Relaxed structures from a DFT study of an O vacancy in amorphous In-Ga-Zn oxide (In:Ga:Zn = 4:2:3)

They can include metastable forms and reference structures, such as a clean host or a free molecule. Learned potentials proposed many of the starting structures, and made any amorphous part.

A periodic cell (Ga16In32O95Zn24, charge +2), relaxed in r2SCAN:
167
Lattice="12.9054 0 0 0 12.9054 0 0 0 12.9054" pbc="T T T"
O 9.429 1.634 0.136
O 11.136 4.043 0.056
Ga 11.372 5.864 0.054
O 11.173 9.038 0.091
O 11.966 12.06 0.089
O 0.22 6.52 0.448
O 2.572 4.285 0.624
In 9.113 8.308 0.731
In 6.202 10.453 0.694
In 0.323 8.629 0.826
In 11.306 1.057 0.869
O 5.18 6.309 0.943
O 6.603 1.146 0.98
O 0.555 1.341 1.074
O 7.054 8.574 1.122
Zn 6.263 3.055 1.161
O 10.052 6.522 1.163
O 3.443 1.815 1.338
O 2.409 8.86 1.289
Ga 3.109 0.004 1.357
In 10.966 10.767 1.395
O 4.594 11.81 1.387
Zn 8.321 0.547 1.544
O 8.005 3.901 1.545
Zn 1.638 2.901 1.553
Zn 3.923 5.045 1.902
O 9.966 12.487 1.995
O 12.81 10.194 2.197
O 9.596 9.483 2.413
In 6.336 7.098 2.458
O 7.047 11.315 2.491
O 5.231 3.801 2.638
Zn 0.859 5.985 2.648
O 12.05 5.263 2.772
O 2.739 6.151 2.949
O 11.504 1.697 3.021
Ga 5.449 12.057 3.043
Ga 8.456 3.239 3.135
Zn 2.515 8.256 3.081
O 2.392 12.784 3.095
Zn 4.241 2.13 3.163
In 10.172 6.115 3.225
In 0.604 0.927 3.393
O 8.548 1.393 3.414
O 1.14 3.067 3.412
O 8.171 6.656 3.384
O 0.566 7.792 3.492
In 8.097 9.969 3.741
O 5.516 0.778 3.827
In 11.947 3.557 3.908
In 10.236 0.186 4.006
O 9.838 4.112 4.018
O 6.351 8.693 3.964
Ga 0.049 10.437 3.973
O 4.36 10.936 4.035
O 12.267 12.17 4.185
O 5.488 6.018 4.363
O 7.262 3.384 4.614
Zn 7.062 1.361 4.733
Ga 5.489 4.139 4.687
Ga 2.943 11.953 4.677
O 3.893 3.134 4.804
Zn 3.523 6.304 4.797
O 3.267 8.269 4.889
Ga 12.491 7.692 5.027
O 11.827 9.437 5.041
O 9.046 11.503 4.979
O 1.523 10.742 5.121
O 10.986 6.644 5.173
In 7.254 7.114 5.214
In 4.987 9.454 5.375
O 1.156 1.17 5.463
In 1.925 3.344 5.513
O 8.493 8.866 5.733
O 12.774 3.879 5.778
Zn 8.812 4.035 5.753
O 10.823 0.755 5.93
O 2.533 5.355 6.122
O 3.636 12.759 6.123
In 10.178 10.103 6.191
In 12.642 12.655 6.302
O 6.326 10.862 6.439
O 8.311 5.759 6.451
In 2.143 9.216 6.538
Zn 7.825 12.068 6.542
O 5.801 4.112 6.642
O 0.636 7.684 6.615
O 7.906 1.138 6.652
O 9.952 3.218 7.034
O 6.209 7.633 6.985
In 10.004 6.749 7.051
Zn 2.464 0.956 7.188
Ga 9.762 1.418 7.24
O 3.96 9.88 7.155
Ga 1.659 6.259 7.447
O 11.551 11.133 7.411
Zn 4.654 11.69 7.407
Zn 6.917 2.635 7.532
In 11.874 3.839 7.605
In 7.282 9.33 7.604
O 2.555 2.884 7.705
O 10.461 8.578 7.671
Zn 4.321 3.628 7.867
O 0.796 0.112 8.024
In 6.658 5.713 7.972
O 8.616 10.985 8.062
O 0.575 5.143 8.435
In 12.239 9.247 8.416
O 1.298 9.871 8.41
O 10.842 5.517 8.56
O 2.766 7.146 8.635
O 3.436 0.01 8.748
O 10.393 0.724 8.827
O 5.476 2.153 8.821
O 7.747 3.953 8.789
Zn 10.377 11.548 9.063
O 12.54 2.685 9.201
O 5.168 4.907 9.202
O 8.126 6.802 9.187
In 1.893 11.695 9.33
O 5.786 11.896 9.317
Zn 12.377 0.77 9.404
Ga 4.893 0.608 9.647
In 1.564 3.346 9.576
O 12.899 7.689 9.729
O 6.733 9.408 9.707
Ga 12.264 5.997 9.79
Zn 3.862 6.064 9.943
In 9.207 5.09 9.997
In 1.924 8.49 10.102
O 11.282 10.035 10.107
In 7.671 11.361 10.134
Zn 5.005 10.237 10.337
In 6.497 3.354 10.408
O 3.104 10.293 10.414
O 10.098 3.264 10.523
Ga 7.379 7.834 10.566
O 0.418 12.379 10.617
O 2.922 4.413 10.732
O 9.455 12.052 10.765
In 9.541 1.224 10.898
O 7.409 1.444 10.853
O 0.105 4.702 11.004
Zn 10.67 8.461 11.088
O 10.861 6.405 11.161
O 5.899 6.965 11.192
O 1.817 1.955 11.3
Ga 11.772 3.302 11.312
O 4.709 1.004 11.439
O 2.948 7.143 11.467
Zn 12.335 10.867 11.517
O 7.925 4.659 11.65
O 8.741 8.501 11.58
O 11.933 1.505 11.658
O 0.931 9.517 11.866
In 1.725 5.566 12.142
O 6.792 11.697 12.053
Ga 0.797 0.577 12.153
Ga 6.376 0.603 12.179
In 3.553 2.747 12.166
O 5.469 3.642 12.292
O 4.763 9.594 12.335
Zn 6.32 5.478 12.406
Zn 4.573 7.674 12.507
In 2.772 10.291 12.649
O 2.172 12.273 12.846
Zn 9.165 3.643 12.904

A periodic cell (Ga16In32O95Zn24, charge +2), relaxed in HSE06:
167
Lattice="12.9054 0 0 0 12.9054 0 0 0 12.9054" pbc="T T T"
Zn 9.175 3.64 0.006
O 9.484 1.631 0.121
O 11.134 4.075 0.054
Ga 11.367 5.893 0.051
O 11.157 9.023 0.103
O 11.9 12.027 0.08
O 0.219 6.534 0.444
O 2.566 4.285 0.613
In 9.095 8.301 0.739
In 6.187 10.454 0.707
In 0.305 8.646 0.809
In 11.34 1.018 0.858
O 6.634 1.147 0.967
O 5.202 6.319 0.961
O 0.567 1.326 1.055
O 7.044 8.579 1.133
Zn 6.263 3.051 1.163
O 10.056 6.537 1.18
O 3.445 1.816 1.336
O 2.368 8.897 1.288
Ga 3.105 0.007 1.359
In 10.937 10.754 1.396
O 4.603 11.837 1.393
Zn 8.364 0.592 1.53
O 8.014 3.878 1.549
Zn 1.65 2.887 1.557
Zn 3.927 5.055 1.896
O 9.98 12.49 2.011
O 12.765 10.179 2.203
O 9.56 9.493 2.399
In 6.349 7.104 2.474
O 7.022 11.283 2.507
O 5.229 3.8 2.639
Zn 0.847 6.007 2.64
O 12.046 5.262 2.79
O 2.736 6.16 2.937
O 11.529 1.691 3.02
Ga 5.452 12.074 3.042
Ga 8.463 3.247 3.145
Zn 2.494 8.257 3.072
O 2.38 12.794 3.095
Zn 4.251 2.136 3.174
In 10.173 6.11 3.233
In 0.608 0.933 3.42
O 8.57 1.406 3.418
O 1.145 3.056 3.414
O 8.173 6.659 3.403
O 0.557 7.792 3.502
In 8.091 9.971 3.749
O 5.529 0.784 3.834
In 11.958 3.554 3.9
In 10.245 0.189 4.005
O 9.848 4.113 4.015
O 6.354 8.685 3.982
Ga 0.033 10.441 3.971
O 4.356 10.953 4.025
O 12.275 12.176 4.207
O 5.498 6.017 4.374
O 7.27 3.392 4.616
Zn 7.08 1.374 4.728
Ga 5.495 4.144 4.697
Ga 2.929 11.945 4.665
O 3.89 3.156 4.807
Zn 3.517 6.312 4.786
O 3.272 8.276 4.875
Ga 12.485 7.699 5.032
O 11.817 9.437 5.035
O 9.053 11.496 4.978
O 1.529 10.715 5.086
O 10.982 6.653 5.176
In 7.257 7.117 5.23
In 4.972 9.473 5.342
O 1.134 1.182 5.481
In 1.926 3.354 5.518
O 8.476 8.885 5.736
O 12.773 3.87 5.77
Zn 8.83 4.048 5.752
O 10.811 0.752 5.927
O 2.519 5.362 6.113
O 3.603 12.748 6.115
In 10.175 10.086 6.183
In 12.617 12.669 6.313
O 6.309 10.864 6.439
O 8.327 5.769 6.458
In 2.135 9.219 6.517
Zn 7.834 12.051 6.543
O 5.819 4.099 6.65
O 0.653 7.688 6.597
O 7.915 1.129 6.658
O 9.969 3.216 7.029
O 6.247 7.607 7.016
In 10.02 6.737 7.057
O 3.953 9.864 7.121
Zn 2.443 0.949 7.191
Ga 9.764 1.423 7.241
Ga 1.655 6.264 7.441
O 11.53 11.127 7.397
Zn 4.626 11.68 7.392
Zn 6.913 2.613 7.55
In 11.885 3.841 7.596
O 10.489 8.563 7.646
In 7.249 9.339 7.599
O 2.564 2.884 7.707
Zn 4.338 3.617 7.877
O 0.785 0.081 8.021
In 6.678 5.694 7.983
O 8.59 10.967 8.07
O 0.569 5.152 8.427
In 12.231 9.263 8.425
O 1.29 9.868 8.394
O 10.842 5.508 8.561
O 2.759 7.135 8.641
O 3.435 12.886 8.745
O 10.4 0.727 8.824
O 5.478 2.138 8.841
O 7.752 3.934 8.8
Zn 10.351 11.547 9.049
O 12.571 2.687 9.161
O 5.184 4.904 9.207
O 8.131 6.767 9.216
In 1.886 11.678 9.322
Zn 12.39 0.786 9.412
O 5.777 11.888 9.35
In 1.568 3.362 9.566
Ga 4.878 0.597 9.656
O 12.903 7.689 9.703
O 6.736 9.4 9.709
Ga 12.261 6.001 9.786
Zn 3.855 6.054 9.934
In 9.211 5.066 9.998
In 1.919 8.477 10.092
O 11.274 10.043 10.103
In 7.654 11.347 10.141
In 6.505 3.344 10.415
Zn 4.999 10.242 10.365
O 3.088 10.273 10.407
O 10.119 3.253 10.524
Ga 7.383 7.826 10.563
O 0.446 12.391 10.624
O 2.91 4.422 10.727
O 9.422 12.07 10.738
In 9.533 1.228 10.888
O 7.415 1.452 10.872
O 0.105 4.705 10.998
Zn 10.655 8.477 11.101
O 10.871 6.414 11.158
O 5.908 6.971 11.207
O 1.862 1.968 11.275
Ga 11.775 3.314 11.341
O 4.717 1.013 11.441
O 2.934 7.142 11.473
Zn 12.342 10.886 11.505
O 7.932 4.642 11.645
O 8.731 8.487 11.596
O 11.984 1.521 11.654
O 0.919 9.514 11.853
Ga 0.85 0.615 12.128
In 1.72 5.566 12.14
O 6.785 11.683 12.062
Ga 6.375 0.591 12.179
In 3.565 2.764 12.166
O 5.472 3.646 12.285
Zn 6.326 5.478 12.401
O 4.74 9.604 12.356
Zn 4.576 7.673 12.504
In 2.746 10.287 12.634
O 2.18 12.269 12.846

A periodic cell (Ga16In32O95Zn24, charge +2), relaxed in r2SCAN:
167
Lattice="12.9054 0 0 0 12.9054 0 0 0 12.9054" pbc="T T T"
O 11.111 4.047 0.025
Ga 11.358 5.867 0.013
O 11.156 9.067 0.03
O 9.408 1.62 0.107
O 11.949 12.057 0.082
O 0.195 6.536 0.415
O 2.559 4.287 0.627
In 9.113 8.322 0.665
In 6.173 10.455 0.681
In 11.286 1.056 0.849
In 0.312 8.645 0.797
O 5.189 6.272 0.929
O 6.584 1.159 0.966
O 0.536 1.337 1.065
Zn 6.254 3.068 1.137
O 10.059 6.547 1.129
O 7.089 8.583 1.105
O 3.422 1.811 1.337
O 2.341 8.893 1.34
In 10.95 10.768 1.39
O 4.584 11.83 1.431
Ga 3.095 12.902 1.357
Zn 8.296 0.541 1.529
Zn 1.625 2.894 1.544
O 8.002 3.9 1.51
Zn 3.916 5.044 1.905
O 9.949 12.49 1.982
O 12.764 10.165 2.211
In 6.349 7.109 2.409
O 9.603 9.46 2.385
O 7.042 11.316 2.477
O 5.221 3.785 2.627
Zn 0.871 6.01 2.658
O 12.066 5.271 2.752
O 11.499 1.693 3.013
O 2.755 6.175 2.96
Ga 8.456 3.252 3.105
Zn 2.512 8.284 3.123
Ga 5.446 12.03 3.074
O 2.366 12.755 3.093
Zn 4.242 2.111 3.154
In 10.189 6.13 3.189
O 8.171 6.606 3.338
In 0.592 0.922 3.397
O 8.546 1.404 3.393
O 1.132 3.059 3.405
O 0.598 7.787 3.548
In 8.099 9.958 3.699
O 5.508 0.761 3.85
In 11.945 3.564 3.887
O 6.363 8.677 3.934
In 10.23 0.187 3.989
O 9.841 4.122 3.99
Ga 0.056 10.419 3.982
O 4.383 10.905 4.109
O 12.272 12.155 4.194
O 5.479 6.014 4.335
O 7.264 3.395 4.59
Zn 7.067 1.373 4.71
Ga 5.48 4.135 4.655
Ga 2.93 11.922 4.659
O 3.879 3.134 4.786
Zn 3.531 6.304 4.805
O 9.052 11.486 4.944
O 3.29 8.286 4.981
Ga 12.507 7.687 5.062
O 11.834 9.425 5.052
O 1.543 10.704 5.14
O 11.002 6.63 5.157
In 7.263 7.075 5.153
In 5.044 9.389 5.434
O 1.131 1.176 5.471
In 1.915 3.35 5.504
Zn 8.817 4.034 5.727
O 8.549 8.808 5.677
O 12.765 3.896 5.762
O 10.795 0.744 5.923
O 2.53 5.365 6.127
O 3.596 12.784 6.095
In 10.19 10.11 6.164
In 12.618 12.659 6.309
O 8.303 5.757 6.432
O 6.383 10.818 6.359
Zn 7.855 12.068 6.517
O 7.896 1.137 6.637
O 5.784 4.116 6.61
In 2.197 9.227 6.616
O 0.639 7.708 6.651
O 6.185 7.674 6.889
O 9.947 3.22 7.018
In 10.004 6.753 7.012
Zn 2.414 0.959 7.197
Ga 9.749 1.422 7.238
Zn 4.787 11.829 7.214
O 4.052 9.924 7.35
O 11.541 11.131 7.404
Zn 6.897 2.636 7.508
Ga 1.661 6.272 7.455
In 7.419 9.272 7.529
In 11.87 3.846 7.589
O 2.526 2.896 7.688
O 10.431 8.58 7.673
Zn 4.293 3.638 7.835
In 6.628 5.717 7.924
O 0.76 0.109 8.035
O 8.634 10.964 8.003
O 0.568 5.157 8.433
In 12.229 9.255 8.393
O 1.289 9.894 8.412
O 10.825 5.524 8.536
O 2.777 7.197 8.617
O 3.373 0.064 8.757
O 10.376 0.72 8.823
O 5.45 2.17 8.788
O 7.721 3.967 8.759
O 8.069 6.827 9.136
Zn 10.319 11.532 9.056
O 5.79 11.96 9.078
O 12.517 2.695 9.196
O 5.134 4.925 9.155
Zn 4.753 10.08 9.313
Zn 12.353 0.772 9.416
In 1.887 11.706 9.357
O 6.631 9.386 9.549
Ga 4.868 0.614 9.607
In 1.549 3.344 9.569
O 12.88 7.699 9.717
Ga 12.241 6.007 9.774
In 9.178 5.1 9.96
Zn 3.864 6.082 9.958
In 1.896 8.489 10.127
O 11.27 10.048 10.086
In 7.526 11.309 10.126
In 6.466 3.364 10.377
O 3.163 10.247 10.353
O 10.054 3.26 10.51
Ga 7.288 7.853 10.511
O 0.405 12.377 10.626
O 2.906 4.412 10.72
O 9.328 12.029 10.7
O 7.369 1.466 10.836
In 9.487 1.2 10.871
O 0.068 4.71 10.992
Zn 10.613 8.477 11.032
O 10.819 6.421 11.126
O 5.834 6.952 11.148
O 1.792 1.964 11.303
Ga 11.739 3.293 11.278
O 4.69 1.004 11.401
O 2.908 7.123 11.465
O 8.667 8.543 11.502
Zn 12.317 10.861 11.511
O 11.914 1.498 11.636
O 7.901 4.674 11.614
O 0.955 9.547 11.849
O 6.758 11.716 12.048
In 1.694 5.547 12.137
Ga 0.79 0.573 12.155
Ga 6.347 0.615 12.165
In 3.538 2.742 12.156
O 5.449 3.643 12.268
Zn 6.306 5.48 12.379
Zn 4.532 7.639 12.518
O 4.692 9.5 12.57
In 2.812 10.288 12.641
O 2.171 12.266 12.836
Zn 9.145 3.633 12.856

A periodic cell (Ga16In32O95Zn24, charge +2), relaxed in HSE06:
167
Lattice="12.9054 0 0 0 12.9054 0 0 0 12.9054" pbc="T T T"
O 11.112 4.075 0.022
Ga 11.355 5.893 0.012
O 11.141 9.043 0.047
O 9.464 1.615 0.085
O 11.875 12.021 0.068
O 0.195 6.549 0.414
O 2.554 4.289 0.618
In 9.097 8.311 0.672
In 6.154 10.453 0.696
In 11.323 1.017 0.833
In 0.291 8.662 0.79
O 5.213 6.28 0.945
O 6.616 1.163 0.954
O 0.551 1.318 1.047
Zn 6.255 3.066 1.141
O 10.058 6.553 1.146
O 7.079 8.581 1.107
O 3.424 1.813 1.335
O 2.294 8.933 1.348
Ga 3.091 0.002 1.359
In 10.916 10.754 1.388
O 4.591 11.86 1.438
Zn 8.343 0.593 1.511
Zn 1.637 2.88 1.549
O 8.012 3.876 1.514
Zn 3.92 5.058 1.901
O 9.964 12.496 1.996
O 12.716 10.157 2.219
In 6.364 7.115 2.42
O 9.564 9.47 2.369
O 7.014 11.279 2.494
O 5.219 3.785 2.63
Zn 0.859 6.034 2.652
O 12.062 5.271 2.77
O 11.524 1.689 3.012
O 2.753 6.19 2.952
Ga 8.464 3.262 3.116
Zn 2.492 8.288 3.12
Ga 5.447 12.044 3.075
O 2.355 12.767 3.094
Zn 4.251 2.117 3.167
In 10.189 6.124 3.198
In 0.596 0.929 3.424
O 8.569 1.418 3.396
O 1.137 3.049 3.408
O 8.174 6.611 3.356
O 0.585 7.792 3.556
In 8.094 9.958 3.707
O 5.519 0.764 3.859
In 11.956 3.562 3.881
In 10.241 0.19 3.986
O 9.852 4.123 3.989
O 6.364 8.668 3.951
Ga 0.037 10.424 3.981
O 4.378 10.918 4.099
O 12.282 12.165 4.217
O 5.487 6.01 4.348
O 7.272 3.401 4.591
Ga 2.917 11.912 4.646
Zn 7.085 1.385 4.701
Ga 5.485 4.138 4.664
O 3.876 3.154 4.791
Zn 3.528 6.312 4.799
O 9.059 11.48 4.937
O 3.299 8.295 4.978
O 11.822 9.43 5.05
Ga 12.499 7.698 5.067
O 1.549 10.675 5.105
O 10.997 6.642 5.16
In 7.264 7.077 5.166
In 5.032 9.41 5.407
O 1.108 1.192 5.488
In 1.916 3.358 5.511
Zn 8.834 4.045 5.728
O 8.531 8.827 5.677
O 12.765 3.886 5.755
O 10.78 0.736 5.922
O 2.518 5.37 6.121
O 3.565 12.768 6.087
In 10.183 10.1 6.165
In 12.593 12.675 6.321
O 8.318 5.766 6.438
O 6.362 10.825 6.355
Zn 7.864 12.056 6.506
O 7.903 1.131 6.641
O 5.802 4.103 6.618
O 0.658 7.712 6.632
In 2.19 9.232 6.598
O 6.216 7.65 6.915
O 9.965 3.216 7.013
In 10.018 6.743 7.019
Zn 2.396 0.953 7.199
Ga 9.751 1.426 7.24
Zn 4.755 11.821 7.213
O 4.046 9.907 7.331
Ga 1.656 6.278 7.448
O 11.526 11.128 7.394
Zn 6.891 2.615 7.525
In 7.387 9.287 7.511
In 11.88 3.849 7.582
O 10.461 8.566 7.648
O 2.535 2.896 7.691
Zn 4.31 3.63 7.845
In 6.648 5.698 7.933
O 0.751 0.083 8.033
O 8.623 10.942 7.985
O 0.561 5.167 8.424
In 12.222 9.274 8.403
O 1.282 9.89 8.396
O 10.824 5.514 8.537
O 2.765 7.185 8.626
O 3.374 0.033 8.749
O 10.381 0.724 8.824
O 5.449 2.157 8.808
O 7.726 3.946 8.769
Zn 10.292 11.53 9.043
O 5.775 11.948 9.097
O 12.547 2.698 9.16
O 5.152 4.925 9.161
O 8.077 6.788 9.163
Zn 4.743 10.068 9.303
In 1.881 11.689 9.344
Zn 12.366 0.788 9.425
O 6.64 9.378 9.543
Ga 4.852 0.603 9.616
In 1.552 3.363 9.559
O 12.88 7.701 9.695
Ga 12.238 6.011 9.771
Zn 3.853 6.071 9.947
In 9.183 5.074 9.961
In 1.888 8.476 10.123
O 11.264 10.059 10.085
In 7.495 11.296 10.138
O 3.146 10.225 10.343
In 6.474 3.355 10.383
O 10.075 3.247 10.51
Ga 7.302 7.844 10.505
O 0.438 12.388 10.633
O 2.896 4.422 10.716
O 9.283 12.046 10.665
In 9.473 1.204 10.856
O 7.37 1.47 10.854
O 0.072 4.713 10.986
Zn 10.607 8.491 11.048
O 10.83 6.426 11.125
O 5.85 6.962 11.16
O 1.84 1.98 11.277
Ga 11.743 3.304 11.304
O 4.695 1.01 11.403
O 2.898 7.122 11.471
O 8.665 8.528 11.516
Zn 12.332 10.879 11.499
O 11.972 1.515 11.634
O 7.909 4.656 11.608
O 0.945 9.54 11.841
Ga 0.847 0.613 12.128
In 1.691 5.549 12.136
O 6.743 11.703 12.059
Ga 6.343 0.604 12.169
In 3.551 2.761 12.156
O 5.453 3.645 12.26
Zn 6.314 5.482 12.371
Zn 4.543 7.642 12.511
O 4.66 9.506 12.615
In 2.785 10.283 12.636
O 2.18 12.263 12.836
Zn 9.158 3.63 12.864

A periodic cell (Ga16In32O95Zn24, charge +2), relaxed in r2SCAN:
167
Lattice="12.9054 0 0 0 12.9054 0 0 0 12.9054" pbc="T T T"
O 2.152 12.285 0.009
O 9.441 1.723 0.069
O 11.215 3.946 0.093
Ga 11.447 5.802 0.113
O 0.251 6.611 0.442
O 8.63 10.437 0.364
O 2.558 4.27 0.604
In 8.882 8.256 0.698
In 6.379 10.456 0.732
O 6.691 1.001 0.845
In 11.327 1.596 0.939
O 5.126 6.203 0.925
In 0.342 8.778 0.852
O 10.05 6.566 1.046
O 0.535 1.329 1.078
O 6.858 8.36 1.075
Zn 6.267 2.904 1.153
O 3.466 1.822 1.313
Ga 3.159 0.006 1.395
Zn 8.457 0.558 1.432
O 2.356 9.066 1.388
O 4.624 11.803 1.413
O 7.983 3.832 1.502
In 10.539 10.598 1.462
Zn 1.694 2.888 1.59
O 10.279 12.63 1.766
Zn 3.893 4.981 1.925
O 12.557 10.365 2.126
In 6.239 6.979 2.505
O 5.238 3.724 2.625
Zn 0.844 6.112 2.574
O 9.628 9.002 2.573
O 7.05 11.21 2.599
O 12.018 5.368 2.665
O 2.726 6.183 2.92
O 11.531 1.848 3.072
Ga 8.469 3.247 3.118
Zn 2.534 8.347 3.122
Ga 5.468 11.988 3.092
O 2.455 0.009 3.152
Zn 4.257 2.056 3.213
In 10.14 6.296 3.159
O 8.607 1.367 3.331
O 1.14 3.127 3.424
O 8.089 6.492 3.383
O 0.546 7.916 3.445
In 0.625 1.01 3.483
O 5.578 0.736 3.829
In 8.127 9.844 3.804
In 10.313 0.177 3.915
In 11.95 3.736 3.925
Ga 12.883 10.506 3.913
O 9.836 4.193 3.957
O 6.333 8.622 3.985
O 4.353 10.902 4.081
O 12.35 12.278 4.218
O 5.452 5.965 4.358
O 7.291 3.309 4.614
O 9.357 11.338 4.597
Zn 7.165 1.247 4.736
Ga 5.506 4.085 4.662
Ga 2.941 11.928 4.673
O 3.884 3.114 4.812
Zn 3.503 6.306 4.775
O 3.273 8.261 4.91
Ga 12.484 7.787 5.009
O 1.52 10.719 5.015
O 11.025 6.668 5.107
O 11.854 9.521 5.078
In 7.25 7.087 5.217
In 5.021 9.417 5.438
In 1.923 3.387 5.543
O 1.097 1.27 5.573
Zn 8.861 4.046 5.702
O 12.772 3.976 5.802
O 8.54 8.785 5.755
O 10.755 0.689 5.917
O 2.551 5.374 6.139
In 10.138 10.24 6.206
O 3.53 12.742 6.161
O 8.34 5.742 6.433
O 6.366 10.809 6.433
In 12.607 12.7 6.371
In 2.103 9.271 6.503
O 5.805 4.143 6.604
O 0.642 7.714 6.615
O 7.837 1.106 6.731
O 9.966 3.185 6.998
In 10.012 6.801 6.974
O 6.228 7.658 6.999
Zn 2.396 0.978 7.243
Ga 9.705 1.383 7.206
O 3.91 9.871 7.16
Zn 4.569 11.668 7.382
Zn 6.921 2.691 7.482
Ga 1.679 6.293 7.454
O 11.609 11.154 7.46
Zn 7.301 12.24 7.513
In 11.86 3.839 7.624
O 10.52 8.6 7.596
In 7.38 9.357 7.618
O 2.542 2.929 7.706
Zn 4.31 3.685 7.829
In 6.667 5.721 7.923
O 8.773 10.982 7.865
O 0.727 0.13 8.149
O 0.595 5.154 8.439
In 12.263 9.24 8.395
O 10.867 5.556 8.533
O 1.324 9.905 8.476
O 2.796 7.137 8.659
O 3.309 0.141 8.834
O 10.355 0.761 8.828
O 5.463 2.244 8.764
O 7.771 3.971 8.762
O 5.846 12.101 8.908
Zn 10.305 11.563 9.009
O 8.151 6.796 9.108
O 5.186 4.936 9.171
O 12.53 2.711 9.284
Ga 4.889 0.678 9.522
Zn 12.319 0.753 9.485
In 1.891 11.722 9.451
In 1.594 3.401 9.569
Ga 12.317 6.01 9.782
O 0.04 7.714 9.779
O 6.926 9.488 9.77
In 9.232 5.096 9.933
Zn 3.939 6.105 9.991
In 2.058 8.541 10.088
O 11.147 9.926 10.058
In 6.487 3.401 10.363
O 3.311 10.409 10.423
Zn 5.293 10.586 10.413
Ga 7.326 7.764 10.45
O 10.112 3.289 10.555
O 2.967 4.435 10.743
In 9.492 1.247 10.842
O 7.42 1.51 10.794
O 9.691 12.085 10.834
O 0.32 12.276 10.81
O 0.155 4.716 11.028
Zn 10.784 8.296 11.094
Ga 11.83 3.283 11.229
O 10.918 6.324 11.185
O 5.891 6.911 11.154
In 8.398 10.585 11.175
O 4.724 1.006 11.341
O 1.858 1.969 11.259
O 8.772 8.408 11.45
Zn 12.379 10.582 11.399
O 3.021 7.184 11.496
O 7.937 4.732 11.603
O 11.983 1.478 11.715
O 6.561 11.596 11.75
O 1.102 9.53 11.829
Ga 6.394 0.544 12.016
In 3.593 2.759 12.142
In 1.777 5.625 12.149
Ga 0.897 0.657 12.151
O 5.519 3.594 12.285
Zn 6.318 5.44 12.443
O 4.859 9.59 12.449
Zn 4.693 7.696 12.554
In 2.924 10.336 12.653
Zn 9.125 3.703 12.823
O 11.374 9.346 12.793
